Relaxed surfaces of MgCdS2 (Pna21)

Miller indices refer to the conventional cell with roughly a = 7.0 Å, b = 8.1 Å, c = 6.5 Å. A slab's termination, or an adsorbate's site, needn't be the most stable one. Unless it was free, the lattice is the bulk crystal's, which may come from another functional.

A (010) slab (8 Cd, 8 Mg and 16 S atoms), relaxed in r2SCAN+rVV10:
32
Lattice="6.6036 0 0 0 7.0561 0 0 0 28.7412" pbc="T T F"
S 2.573 4.033 7.068
S 5.776 6.634 7.151
Mg 3.518 6.138 7.613
Cd 0.25 4.503 7.681
S 2.414 0.502 9.224
Mg 6.553 0.611 9.188
Cd 3.261 2.909 9.197
S 5.817 2.933 9.357
S 5.818 6.439 11.21
S 2.411 4.047 11.341
Mg 6.565 4.112 11.361
Cd 3.268 6.441 11.352
Cd 6.56 0.597 13.306
Mg 3.258 2.942 13.339
S 5.701 2.986 13.333
S 2.502 0.623 13.418
S 2.502 4.151 15.323
Cd 6.56 4.125 15.435
Mg 3.258 6.47 15.402
S 5.701 6.514 15.408
S 2.411 0.519 17.4
Mg 6.565 0.584 17.38
Cd 3.268 2.913 17.389
S 5.818 2.911 17.531
S 5.817 6.461 19.384
S 2.414 4.03 19.517
Cd 3.261 6.437 19.544
Mg 6.553 4.139 19.553
Cd 0.25 0.975 21.06
Mg 3.518 2.61 21.128
S 5.776 3.106 21.59
S 2.573 0.505 21.674

A (100) slab (8 Cd, 8 Mg and 16 S atoms), relaxed in r2SCAN+rVV10:
32
Lattice="6.6036 0 0 0 8.1447 0 0 0 26.2212" pbc="T T F"
S 5.932 7.075 7.026
S 5.819 3.11 7.089
Mg 3.58 3.054 7.714
Cd 3.65 7.113 7.784
Cd 6.522 1.024 8.263
Mg 6.55 5.086 8.256
S 2.417 5.035 8.408
S 2.501 1.061 8.507
S 5.792 5.149 10.637
S 5.687 0.972 10.733
Mg 3.248 1.025 10.849
Cd 3.254 5.079 10.843
Cd 6.524 3.065 11.877
Mg 6.529 7.131 11.857
S 2.373 7.179 11.938
S 2.469 3 12.036
S 5.771 7.072 14.185
S 5.675 3.107 14.284
Cd 3.222 7.137 14.344
Mg 3.227 3.059 14.364
Cd 6.556 1.006 15.378
Mg 6.55 5.097 15.373
S 2.385 5.044 15.489
S 2.49 1.076 15.584
S 5.803 5.133 17.714
S 5.719 0.963 17.814
Mg 3.248 1.014 17.966
Cd 3.22 5.097 17.959
Cd 0.348 3.041 18.437
Mg 0.278 7.127 18.508
S 2.517 7.183 19.132
S 2.63 3.002 19.195

A (110) slab (8 Cd, 8 Mg and 16 S atoms), relaxed in r2SCAN+rVV10 with the first 12 atoms held:
32
Lattice="6.6036 0 0 0 10.7761 0 0 0 24.1553" pbc="T T F"
Mg 3.306 2.701 10.312
S 5.747 2.768 10.305
S 2.445 8.867 11.125
Mg 0.004 8.85 11.191
Cd 3.307 6.537 11.632
S 5.852 6.561 11.573
Cd 0.006 1.934 12.539
S 2.55 1.996 12.523
S 5.852 10.329 12.977
Cd 3.307 10.391 12.961
Cd 0.006 5.788 13.868
S 2.55 5.764 13.927
S 2.653 8.276 7.095
S 5.93 5.581 7.569
Cd 0.35 7.793 7.698
Cd 3.619 6.232 8.02
S 2.668 1.257 8.49
Mg 3.281 9.749 8.924
Cd 0.333 1.01 9.009
S 5.756 9.595 9.02
Mg 0.005 4.998 9.813
S 2.457 4.954 9.857
S 5.754 3.435 14.383
Mg 3.296 3.481 14.355
Mg 6.576 9.512 15.244
S 2.461 9.57 15.226
Mg 3.587 7.452 15.261
S 5.86 7.273 15.743
Mg 0.27 2.288 16.184
Cd 3.627 0.682 16.449
S 2.527 2.856 16.553
S 5.956 0.282 17.008

A (120) slab (12 Cd, 12 Mg and 24 S atoms), relaxed in r2SCAN+rVV10:
48
Lattice="6.6036 0 0 0 16.2939 0 0 0 22.7488" pbc="T T F"
S 2.48 -0.001 6.992
S 2.599 4.148 7.052
S 2.483 12.142 7.093
S 2.612 8.15 7.16
Mg 0.272 16.29 7.747
Mg 0.253 12.22 7.753
Cd 0.333 4.085 7.858
Cd 0.321 8.163 7.873
Cd 3.21 2.031 8.244
Cd 3.188 14.245 8.238
Mg 3.237 6.119 8.289
Mg 3.226 10.191 8.285
S 5.785 14.26 8.425
S 5.779 1.982 8.542
S 5.695 10.249 8.485
S 5.687 6.12 8.597
S 2.347 6.085 10.626
S 2.354 1.976 10.711
S 2.458 10.243 10.666
S 2.467 14.276 10.75
Mg 6.514 2.025 10.898
Mg 6.513 6.094 10.917
Cd 6.52 10.204 10.929
Cd 6.524 14.283 10.898
Cd 3.218 8.13 11.82
Mg 3.211 12.24 11.832
Mg 3.212 0.015 11.851
Cd 3.222 4.051 11.851
S 5.656 0.064 12.038
S 5.768 4.058 11.999
S 5.76 8.09 12.083
S 5.649 12.249 12.123
S 2.477 0.058 14.207
S 2.385 12.214 14.151
S 2.483 4.074 14.324
S 2.393 8.084 14.264
Cd 6.512 0.009 14.504
Cd 6.49 4.089 14.511
Mg 6.528 8.143 14.464
Mg 6.539 12.215 14.46
Cd 3.623 10.171 14.876
Cd 3.635 14.249 14.891
Mg 3.573 2.044 15.002
Mg 3.554 6.114 14.996
S 5.914 10.184 15.589
S 5.784 6.192 15.655
S 5.901 14.186 15.697
S 5.782 2.041 15.757

A (210) slab (16 Cd, 16 Mg and 32 S atoms), relaxed in r2SCAN+rVV10 with the first 24 atoms held:
64
Lattice="6.6036 0 0 0 17.7521 0 0 0 26.7774" pbc="T T F"
Mg 3.306 13.788 11.235
S 5.747 13.752 11.293
Cd 0.006 16.127 11.509
S 2.55 16.086 11.558
Cd 3.307 3.037 12.027
S 5.852 2.973 12.023
Cd 0.006 5.377 12.321
S 2.55 5.441 12.325
Cd 3.307 10.039 12.839
S 5.852 10.08 12.79
Mg 0.004 12.378 13.113
S 2.445 12.414 13.055
Mg 3.306 17.055 13.665
S 5.747 17.122 13.678
Mg 0.004 1.637 13.92
S 2.445 1.57 13.907
Mg 3.306 6.314 14.472
S 5.747 6.278 14.53
Cd 0.006 8.653 14.746
S 2.55 8.612 14.795
Cd 3.307 13.316 15.264
S 5.852 13.252 15.261
Cd 0.006 15.655 15.558
S 2.55 15.719 15.562
S 5.829 14.217 7.073
S 2.514 16.636 7.316
Mg 3.559 14.538 7.587
Mg 0.242 16.214 7.793
S 5.807 3.371 7.925
S 2.611 5.934 8.226
Mg 3.534 3.769 8.405
S 5.935 10.368 8.645
Cd 0.261 5.444 8.681
Cd 6.528 12.769 9.01
S 2.526 12.929 9.076
Cd 3.615 10.689 9.238
Cd 3.268 17.507 9.539
S 5.84 17.529 9.549
S 2.436 2.148 9.814
Mg 6.575 2.095 9.823
Mg 3.297 6.772 10.379
S 5.751 6.852 10.444
Mg 6.59 9.159 10.619
S 2.435 9.046 10.677
S 5.835 2.6 16.012
Cd 3.279 2.508 16.142
S 2.452 4.929 16.286
Mg 6.602 4.894 16.392
S 5.746 9.617 16.925
Mg 3.29 9.581 16.954
S 2.441 11.863 17.142
Mg 6.589 11.896 17.204
Cd 0.312 0.982 17.552
S 5.731 16.55 17.792
Mg 3.248 16.689 17.773
Cd 3.596 6.231 18.11
S 2.63 1.237 18.18
Cd 0.291 7.862 18.323
S 5.917 5.634 18.588
S 2.615 8.327 18.909
Cd 3.573 13.274 18.895
Mg 0.259 14.906 19.168
S 5.913 12.757 19.35
S 2.517 15.338 19.646

A (320) slab (20 Cd, 20 Mg and 40 S atoms), relaxed in r2SCAN+rVV10:
80
Lattice="6.6036 0 0 0 28.2168 0 0 0 22.6598" pbc="T T F"
S 2.445 6.5 7.148
S 5.865 18.045 7.098
S 2.564 20.785 7.105
S 5.857 25.234 7.058
S 2.45 27.828 7.051
S 5.747 4.047 7.164
S 5.749 10.96 7.213
S 2.557 13.57 7.205
Mg 3.469 4.432 7.648
Mg 0.17 6.121 7.649
Cd 3.55 18.606 7.633
Cd 0.252 20.214 7.646
Cd 3.525 25.702 7.632
Mg 0.202 27.337 7.593
Mg 3.484 11.446 7.652
Cd 0.216 13.102 7.704
Cd 3.201 0.608 9.232
S 2.377 10.013 9.246
Mg 3.237 14.706 9.221
S 2.402 17.011 9.215
Mg 6.547 17.014 9.18
Mg 3.24 21.818 9.185
Cd 6.531 24.132 9.208
S 5.774 0.497 9.287
Cd 6.496 2.944 9.284
S 2.467 3.043 9.345
Cd 3.201 7.599 9.271
S 5.777 7.592 9.28
Mg 6.515 9.929 9.258
S 5.698 14.721 9.275
S 5.695 21.73 9.292
S 2.491 24.145 9.318
S 5.804 18.238 11.199
S 2.39 20.658 11.197
S 5.801 11.068 11.333
Cd 3.244 11.181 11.327
Cd 6.545 13.512 11.333
S 2.499 13.625 11.327
Cd 3.244 18.256 11.257
Mg 6.538 20.58 11.266
Mg 3.235 25.294 11.331
S 5.692 25.316 11.334
S 2.39 27.593 11.326
Mg 6.537 27.616 11.329
Mg 3.236 4.112 11.394
Cd 6.546 6.437 11.403
S 5.692 4.035 11.463
S 2.502 6.455 11.461
S 5.793 0.548 13.342
S 5.769 21.65 13.315
S 2.394 2.963 13.368
S 5.704 7.682 13.445
S 2.396 9.971 13.385
Mg 6.539 9.987 13.438
S 5.679 14.68 13.414
Mg 3.213 14.764 13.402
S 2.476 17.101 13.38
Cd 6.503 17.094 13.388
Cd 3.195 21.749 13.376
Cd 6.503 24.085 13.428
S 2.472 24.195 13.372
Cd 3.229 0.561 13.451
Mg 6.542 2.875 13.475
Mg 3.245 7.679 13.48
Cd 3.554 4.479 15.013
Cd 0.248 6.087 15.027
Cd 3.518 11.591 14.956
Mg 0.183 13.247 15.008
Mg 3.472 18.572 15.011
Mg 0.168 20.261 15.012
Cd 0.223 27.208 15.028
Mg 3.503 25.572 15.067
S 2.447 13.733 15.447
S 5.859 11.123 15.455
S 5.747 18.193 15.512
S 2.445 20.646 15.496
S 5.865 3.908 15.554
S 2.564 6.648 15.562
S 5.752 25.082 15.609
S 2.555 27.675 15.602

A (110) slab (16 Cd, 16 Mg and 32 S atoms), relaxed in r2SCAN+rVV10:
64
Lattice="6.6036 0 0 0 21.5523 0 0 0 25.4999" pbc="T T F"
S 2.578 18.985 7.046
S 5.859 16.307 7.581
Cd 0.288 18.519 7.724
Cd 3.551 16.971 8.029
S 2.599 1.219 8.413
S 2.547 11.994 8.48
Mg 3.228 20.495 8.831
Cd 0.29 0.949 9.02
S 5.747 9.439 8.991
S 5.69 20.327 9.041
Cd 0.214 11.636 9.104
Mg 3.478 9.99 9.311
S 2.456 5 9.612
Mg 6.539 15.682 9.81
S 2.389 15.727 9.89
Mg 3.205 2.766 10.161
S 5.685 2.753 10.266
Mg 0.221 4.869 10.283
Mg 3.231 13.464 10.26
S 5.685 13.473 10.4
S 2.363 19.652 11.021
S 2.384 8.854 11.136
Mg 6.52 8.803 11.188
Mg 6.521 19.584 11.235
Cd 3.237 6.441 11.461
S 5.768 17.285 11.533
S 5.79 6.522 11.66
Cd 3.214 17.345 11.676
S 2.486 2.067 12.449
Cd 6.536 1.932 12.54
S 2.467 12.772 12.517
Cd 6.513 12.668 12.679
Cd 3.211 21.209 12.821
Cd 3.234 10.393 12.96
S 5.769 21.105 12.983
S 5.787 10.258 13.051
S 2.489 5.803 13.84
Cd 6.515 16.533 13.824
Cd 6.539 5.884 14.039
S 2.467 16.593 13.967
Mg 3.218 3.522 14.312
Mg 3.219 14.293 14.265
S 5.686 3.471 14.363
S 5.665 14.225 14.479
S 2.383 20.404 15.1
Mg 3.523 7.457 15.217
S 2.383 9.572 15.234
Mg 6.533 20.414 15.24
Mg 6.507 9.559 15.339
S 5.691 18.15 15.61
Mg 3.237 18.196 15.69
S 5.758 7.325 15.888
Mg 0.176 2.335 16.189
Cd 3.516 0.689 16.396
S 2.446 2.886 16.509
Cd 3.592 11.376 16.48
S 2.388 13.55 16.459
Mg 6.529 13.382 16.669
S 5.849 0.331 17.02
S 5.901 11.106 17.086
Cd 0.249 16.907 17.471
Cd 3.59 15.359 17.776
S 2.558 17.571 17.919
S 5.88 14.892 18.454

A (210) slab (32 Cd, 32 Mg and 64 S atoms), relaxed in r2SCAN+rVV10:
128
Lattice="6.6036 0 0 0 35.5042 0 0 0 27.5851" pbc="T T F"
S 5.781 31.967 7.041
S 2.466 34.383 7.326
Mg 3.52 32.288 7.597
Mg 0.195 33.95 7.8
S 5.766 3.356 7.877
S 5.781 21.117 7.903
S 2.571 5.936 8.197
S 2.569 23.688 8.248
Mg 3.508 3.778 8.409
Mg 3.528 21.538 8.419
S 5.87 28.097 8.606
Cd 0.233 5.411 8.668
S 5.878 10.378 8.661
Cd 0.226 23.168 8.705
Cd 6.496 30.492 8.944
S 2.575 13.07 8.997
S 2.48 30.696 9.1
Cd 3.562 10.845 9.285
Cd 3.577 28.461 9.284
S 5.874 17.434 9.382
Cd 0.262 12.456 9.502
Cd 3.229 35.283 9.532
S 5.798 35.255 9.566
Mg 6.521 19.733 9.745
Mg 6.541 2.073 9.763
S 2.399 2.165 9.824
S 2.393 19.906 9.807
Cd 3.579 17.726 10.088
Mg 3.257 6.817 10.33
S 5.713 6.809 10.438
Mg 3.255 24.553 10.383
S 5.709 24.587 10.458
Mg 6.564 9.094 10.588
Mg 6.552 26.892 10.571
S 2.416 9.087 10.682
S 2.392 26.818 10.725
Mg 3.268 13.827 11.18
S 5.685 31.474 11.228
S 5.717 13.755 11.328
Mg 3.238 31.585 11.269
Cd 6.552 16.171 11.412
Cd 6.541 33.839 11.546
S 2.495 16.106 11.629
S 2.49 33.88 11.566
S 5.799 2.977 11.941
S 5.797 20.689 11.949
Cd 3.248 3.044 12.066
Cd 3.246 20.832 12.056
S 2.502 5.469 12.266
Cd 6.535 23.097 12.346
S 2.486 23.226 12.328
Cd 6.556 5.376 12.367
S 5.809 10.079 12.734
S 5.777 27.831 12.72
Cd 3.257 10.027 12.899
Cd 3.238 27.783 12.931
S 2.398 12.425 13.017
Mg 6.524 30.13 13.079
S 2.371 30.171 13.05
Mg 6.552 12.377 13.167
S 5.69 17.104 13.647
Mg 3.229 34.818 13.698
S 5.681 34.871 13.692
Mg 6.551 1.65 13.829
Mg 3.25 17.042 13.756
S 2.389 1.588 13.938
S 2.379 19.325 13.893
Mg 6.531 19.379 13.887
Mg 3.25 6.315 14.418
S 5.672 24.025 14.535
Mg 3.222 24.067 14.506
S 5.7 6.268 14.568
Cd 6.559 8.666 14.686
Cd 6.54 26.414 14.654
S 2.507 8.613 14.851
S 2.475 26.365 14.865
Cd 3.254 13.317 15.218
Cd 3.233 31.099 15.239
S 5.804 13.223 15.319
S 5.788 30.971 15.257
Cd 6.55 15.649 15.519
Cd 6.548 33.365 15.529
S 2.497 15.715 15.644
S 2.495 33.508 15.636
S 5.797 2.586 15.956
S 5.792 20.317 16.019
Cd 3.239 20.357 16.039
Cd 3.25 2.521 16.173
S 2.415 4.938 16.257
Mg 6.539 22.612 16.316
Mg 6.57 4.865 16.405
S 2.383 22.723 16.358
S 5.718 9.605 16.903
S 5.694 27.378 16.86
Mg 3.262 9.599 16.997
Mg 3.25 27.304 17.014
S 2.411 11.883 17.147
S 2.407 29.609 17.127
Mg 6.557 29.643 17.202
Mg 6.558 11.876 17.255
Cd 0.277 0.966 17.497
S 5.701 16.528 17.761
Mg 3.239 16.619 17.822
S 5.695 34.29 17.778
Mg 3.219 34.464 17.84
S 2.496 18.941 18.019
Cd 3.564 6.236 18.083
Cd 6.53 18.914 18.053
S 2.572 1.258 18.203
Cd 0.26 7.847 18.3
Cd 0.276 25.736 18.301
S 5.782 23.501 18.485
S 5.876 5.622 18.588
Cd 3.194 23.704 18.641
S 2.576 8.314 18.924
Cd 3.535 13.281 18.917
Cd 3.527 31.028 18.881
S 2.568 26.099 18.979
Mg 0.206 14.914 19.176
Mg 0.226 32.658 19.166
S 5.871 30.509 19.337
S 5.872 12.756 19.388
S 2.465 15.336 19.708
S 2.479 33.079 19.682
Mg 3.497 20.247 19.785
Mg 0.218 21.908 19.988
S 5.768 19.814 20.259
S 2.479 22.23 20.545
